Relaxed structures: P4mm BaTiO3(100) on I4/mcm AgAuF4(100)

4 cells of BaTiO3(100) on 1 of AgAuF4(100), with [011] along [010]; the film is strained by −0.6% and −4.8% in the plane and +4.7% along its normal. The learned potential PET-MAD placed the film on the substrate, for up to three pairs of terminations. DFT then relaxed up to 6 Å on each side of the interface, with the rest of the substrate held and the rest of the film rigid, and the same atoms of each slab alone.

The strained slab of P4mm BaTiO3(100) alone (20 Ba, 60 O and 20 Ti atoms), relaxed in r2SCAN+rVV10:
100
Lattice="5.6233 0 0 0 10.8029 0 0 0 32" pbc="T T F"
O 0.889 1.708 6.712
O 3.701 1.71 6.712
O 0.889 4.411 6.712
O 3.701 4.409 6.712
O 0.889 7.11 6.712
O 3.701 7.112 6.712
O 0.889 9.812 6.712
O 3.701 9.81 6.712
Ti 5.055 0.356 6.882
Ti 2.243 3.057 6.882
Ti 5.055 5.758 6.882
Ti 2.243 8.459 6.882
O 5.082 0.358 8.721
O 2.27 3.059 8.721
O 5.081 5.759 8.722
O 2.27 8.46 8.722
Ba 2.258 0.357 8.792
Ba 5.07 3.058 8.792
Ba 2.258 5.759 8.792
Ba 5.07 8.459 8.792
O 0.872 1.708 10.83
O 3.683 1.71 10.83
O 0.872 4.411 10.83
O 3.683 4.409 10.83
O 0.872 7.109 10.83
O 3.683 7.112 10.83
O 0.872 9.812 10.83
O 3.683 9.81 10.83
Ti 5.046 0.355 10.947
Ti 2.235 3.056 10.947
Ti 5.046 5.757 10.947
Ti 2.235 8.457 10.947
O 5.066 0.364 12.81
O 2.254 3.064 12.81
O 5.066 5.765 12.81
O 2.254 8.466 12.81
Ba 2.264 0.349 12.983
Ba 5.076 3.05 12.983
Ba 2.264 5.75 12.983
Ba 5.076 8.451 12.983
O 0.846 1.736 14.961
O 3.657 1.743 14.961
O 0.845 4.444 14.961
O 3.658 4.437 14.961
O 0.846 7.137 14.961
O 3.657 7.145 14.961
O 0.845 9.845 14.961
O 3.658 9.838 14.961
Ti 5.084 0.321 15.143
Ti 2.272 3.022 15.143
Ti 5.084 5.722 15.143
Ti 2.272 8.423 15.143
O 5.066 0.364 16.974
O 2.254 3.064 16.974
O 5.066 5.765 16.974
O 2.254 8.466 16.974
Ba 2.264 0.349 17.146
Ba 5.076 3.05 17.146
Ba 2.264 5.75 17.146
Ba 5.076 8.451 17.146
O 0.846 1.736 19.125
O 3.657 1.743 19.124
O 0.845 4.444 19.124
O 3.658 4.437 19.125
O 0.846 7.137 19.125
O 3.657 7.145 19.124
O 0.845 9.845 19.124
O 3.658 9.838 19.125
Ti 5.084 0.321 19.306
Ti 2.272 3.022 19.306
Ti 5.084 5.722 19.306
Ti 2.272 8.423 19.306
Ba 2.264 0.349 21.22
O 5.07 0.355 21.186
Ba 5.075 3.049 21.22
O 2.258 3.056 21.186
Ba 2.264 5.75 21.22
O 5.07 5.756 21.186
O 2.258 8.457 21.186
Ba 5.075 8.451 21.22
O 0.854 1.701 23.291
O 3.664 1.702 23.291
O 0.852 4.402 23.291
O 3.666 4.402 23.291
O 0.854 7.102 23.291
O 3.664 7.103 23.291
O 0.852 9.804 23.291
O 3.666 9.803 23.291
Ti 5.07 0.353 23.355
Ti 2.258 3.054 23.355
Ti 5.07 5.755 23.355
Ti 2.258 8.455 23.355
Ba 2.264 0.354 25.245
O 5.068 0.352 25.243
O 2.256 3.052 25.243
Ba 5.076 3.055 25.245
Ba 2.264 5.756 25.245
O 5.068 5.753 25.243
O 2.256 8.454 25.243
Ba 5.076 8.457 25.245

The interface (16 Ag, 16 Au, 20 Ba, 64 F, 60 O and 20 Ti atoms), relaxed in r2SCAN+rVV10:
196
Lattice="5.6233 0 0 0 10.8029 0 0 0 56" pbc="T T F"
F 4.431 1.355 6.936
F 1.191 4.026 6.938
F 1.2 6.756 6.935
F 4.446 9.42 6.939
Au 0.156 5.396 7.829
Au 5.474 10.796 7.828
Ag 2.811 2.695 7.909
Ag 2.811 8.097 7.917
F 0.91 1.361 8.736
F 4.703 4.039 8.738
F 4.717 6.763 8.737
F 0.927 9.444 8.741
F 3.752 1.381 9.79
F 1.873 4.013 9.791
F 1.869 6.78 9.791
F 3.756 9.418 9.795
Ag 5.623 2.698 10.702
Ag 0.002 8.1 10.7
Au 2.776 0 10.758
Au 2.847 5.399 10.757
F 1.805 1.383 11.725
F 3.823 4.02 11.726
F 3.82 6.782 11.724
F 1.8 9.424 11.727
F 4.64 1.384 12.626
F 0.983 4.018 12.626
F 0.983 6.785 12.626
F 4.64 9.419 12.626
Au 0 0 13.61
Ag 2.812 2.701 13.61
Au 0 5.401 13.61
Ag 2.812 8.102 13.61
F 0.983 1.384 14.593
F 4.64 4.018 14.593
F 4.64 6.785 14.593
F 0.983 9.419 14.593
F 3.795 1.384 15.438
F 1.828 4.018 15.438
F 1.828 6.785 15.438
F 3.795 9.419 15.438
Au 2.812 0 16.421
Ag 0 2.701 16.421
Au 2.812 5.401 16.421
Ag 0 8.102 16.421
F 1.828 1.384 17.404
F 3.795 4.018 17.404
F 3.795 6.785 17.404
F 1.828 9.419 17.404
F 4.64 1.384 18.25
F 0.983 4.018 18.25
F 0.983 6.785 18.25
F 4.64 9.419 18.25
Au 0 0 19.233
Ag 2.812 2.701 19.233
Au 0 5.401 19.233
Ag 2.812 8.102 19.233
F 0.983 1.384 20.216
F 4.64 4.018 20.216
F 4.64 6.785 20.216
F 0.983 9.419 20.216
F 3.795 1.384 21.061
F 1.828 4.018 21.061
F 1.828 6.785 21.061
F 3.795 9.419 21.061
Au 2.812 0 22.044
Ag 0 2.701 22.044
Au 2.812 5.401 22.044
Ag 0 8.102 22.044
F 1.828 1.384 23.028
F 3.795 4.018 23.028
F 3.795 6.785 23.028
F 1.828 9.419 23.028
F 4.664 1.366 23.928
F 0.959 4.032 23.93
F 0.961 6.766 23.928
F 4.661 9.435 23.927
Ag 2.81 2.699 24.9
Au 5.571 5.4 24.884
Ag 2.81 8.1 24.899
Au 0.051 10.801 24.883
F 1.064 1.358 25.839
F 4.556 4.039 25.838
F 4.561 6.765 25.838
F 1.058 9.435 25.838
F 4.048 1.422 26.829
F 1.568 3.972 26.836
F 1.578 6.823 26.831
F 4.042 9.372 26.827
Au 2.674 5.395 27.625
Au 2.946 10.8 27.623
Ag 5.62 2.692 28.187
Ag 5.622 8.099 28.177
F 1.782 1.352 28.445
F 3.839 4.039 28.445
F 3.846 6.746 28.443
F 1.777 9.448 28.443
O 5.622 2.693 30.409
O 0 8.095 30.395
Ba 2.811 2.693 30.595
Ba 5.555 5.396 30.569
Ba 2.811 8.095 30.591
Ba 0.067 10.794 30.57
O 2.721 5.395 30.728
O 2.9 10.796 30.728
O 1.392 1.349 32.585
O 4.239 1.358 32.615
O 1.382 4.03 32.615
O 4.229 4.04 32.586
Ti 2.787 5.394 32.573
O 1.381 6.761 32.613
O 4.23 6.751 32.584
O 1.391 9.44 32.584
O 4.24 9.431 32.614
Ti 2.837 10.794 32.574
Ti 0 2.692 32.748
Ti 0 8.094 32.753
O 5.622 2.695 34.61
O 5.622 8.096 34.611
Ba 2.813 2.69 34.701
O 2.804 5.399 34.666
Ba 5.617 5.39 34.706
Ba 2.813 8.092 34.702
Ba 0.009 10.793 34.707
O 2.814 10.799 34.666
O 1.4 1.372 36.693
O 4.213 1.365 36.693
O 1.401 4.066 36.693
O 4.212 4.073 36.693
O 1.4 6.774 36.693
O 4.213 6.766 36.693
O 1.401 9.467 36.693
O 4.212 9.474 36.693
Ti 0.015 2.651 36.875
Ti 2.827 5.351 36.875
Ti 0.015 8.052 36.875
Ti 2.827 10.753 36.875
O 5.62 2.693 38.706
O 2.809 5.394 38.706
O 5.62 8.095 38.706
O 2.809 10.795 38.706
Ba 2.819 2.679 38.878
Ba 0.007 5.379 38.878
Ba 2.819 8.08 38.878
Ba 0.007 10.781 38.878
O 1.4 1.372 40.856
O 4.213 1.365 40.856
O 1.401 4.066 40.856
O 4.212 4.073 40.856
O 1.4 6.774 40.856
O 4.213 6.766 40.856
O 1.401 9.467 40.856
O 4.212 9.474 40.856
Ti 0.015 2.651 41.038
Ti 2.827 5.351 41.038
Ti 0.015 8.052 41.038
Ti 2.827 10.753 41.038
O 5.62 2.693 42.869
O 2.809 5.394 42.869
O 5.62 8.095 42.869
O 2.809 10.795 42.869
Ba 2.819 2.679 43.041
Ba 0.007 5.379 43.041
Ba 2.819 8.08 43.041
Ba 0.007 10.781 43.041
O 1.408 1.34 44.995
O 4.223 1.338 44.996
O 1.412 4.039 44.996
O 4.22 4.041 44.995
O 1.408 6.741 44.995
O 4.223 6.739 44.996
O 1.412 9.44 44.996
O 4.22 9.442 44.995
Ti 0 2.68 45.069
Ti 2.811 5.381 45.069
Ti 0 8.082 45.069
Ti 2.811 10.783 45.069
O 0.002 2.693 47.029
O 2.814 5.394 47.029
O 0.002 8.095 47.029
O 2.814 10.796 47.029
Ba 2.814 2.678 47.1
Ba 0.003 5.378 47.1
Ba 2.814 8.079 47.1
Ba 0.003 10.78 47.1
Ti 0.004 2.607 48.965
Ti 2.815 5.308 48.965
Ti 0.004 8.008 48.965
Ti 2.815 10.709 48.965
O 1.39 1.412 49.077
O 4.24 1.412 49.077
O 1.428 4.112 49.077
O 4.201 4.113 49.077
O 1.39 6.813 49.077
O 4.24 6.813 49.077
O 1.428 9.514 49.077
O 4.201 9.514 49.077

The strained slab of P4mm BaTiO3(100) alone (20 Ba, 60 O and 20 Ti atoms), relaxed in r2SCAN+rVV10:
100
Lattice="5.6233 0 0 0 10.8029 0 0 0 32" pbc="T T F"
Ba 2.811 2.69 6.815
O 5.621 2.69 6.799
Ba 0 5.391 6.815
O 2.81 5.391 6.799
Ba 2.811 8.091 6.815
O 5.621 8.092 6.799
Ba 0 10.792 6.815
O 2.81 10.792 6.799
O 1.404 4.041 8.75
O 4.216 6.742 8.75
O 1.404 1.34 8.75
O 4.216 1.34 8.75
Ti 5.622 2.688 8.779
O 4.216 4.041 8.75
Ti 2.811 5.389 8.779
O 1.404 6.742 8.75
Ti 5.622 8.089 8.779
O 1.404 9.442 8.75
O 4.216 9.442 8.75
Ti 2.811 10.79 8.779
Ba 2.813 2.685 10.837
O 5.62 2.692 10.768
Ba 0.001 5.386 10.837
O 2.808 5.393 10.768
Ba 2.813 8.087 10.837
O 5.62 8.093 10.768
Ba 0.001 10.788 10.837
O 2.808 10.794 10.768
O 1.399 1.368 12.812
O 4.211 1.361 12.813
O 1.4 4.061 12.813
O 4.21 4.069 12.812
O 1.399 6.769 12.812
O 4.211 6.762 12.813
O 1.4 9.463 12.813
O 4.21 9.47 12.812
Ti 0.014 2.646 12.994
Ti 2.825 5.347 12.994
Ti 0.014 8.048 12.994
Ti 2.825 10.748 12.994
O 5.619 2.689 14.825
O 2.807 5.389 14.825
O 5.619 8.09 14.825
O 2.807 10.791 14.825
Ba 2.818 2.674 14.998
Ba 0.006 5.375 14.998
Ba 2.818 8.076 14.998
Ba 0.006 10.776 14.998
O 1.399 1.368 16.976
O 4.211 1.361 16.976
O 1.4 4.061 16.976
O 4.21 4.069 16.976
O 1.399 6.769 16.976
O 4.211 6.762 16.976
O 1.4 9.463 16.976
O 4.21 9.47 16.976
Ti 0.014 2.646 17.158
Ti 2.825 5.347 17.158
Ti 0.014 8.048 17.158
Ti 2.825 10.748 17.158
O 5.619 2.689 18.988
O 2.807 5.389 18.988
O 5.619 8.09 18.988
O 2.807 10.791 18.988
Ba 2.818 2.674 19.161
Ba 0.006 5.375 19.161
Ba 2.818 8.076 19.161
Ba 0.006 10.776 19.161
O 1.407 1.336 21.115
O 4.222 1.334 21.116
O 1.41 4.034 21.116
O 4.219 4.036 21.115
O 1.407 6.737 21.115
O 4.222 6.735 21.116
O 1.41 9.436 21.116
O 4.219 9.438 21.115
Ti 5.621 2.676 21.189
Ti 2.81 5.377 21.189
Ti 5.621 8.078 21.189
Ti 2.81 10.778 21.189
O 0.001 2.689 23.149
O 2.813 5.39 23.149
O 0.001 8.091 23.149
O 2.813 10.791 23.149
Ba 2.813 2.673 23.22
Ba 0.001 5.374 23.22
Ba 2.813 8.075 23.22
Ba 0.001 10.775 23.22
Ti 0.002 2.603 25.085
Ti 2.814 5.303 25.085
Ti 0.002 8.004 25.085
Ti 2.814 10.705 25.085
O 1.388 1.408 25.197
O 4.239 1.407 25.197
O 1.427 4.108 25.197
O 4.2 4.108 25.197
O 1.388 6.809 25.197
O 4.239 6.809 25.197
O 1.427 9.509 25.197
O 4.2 9.51 25.197
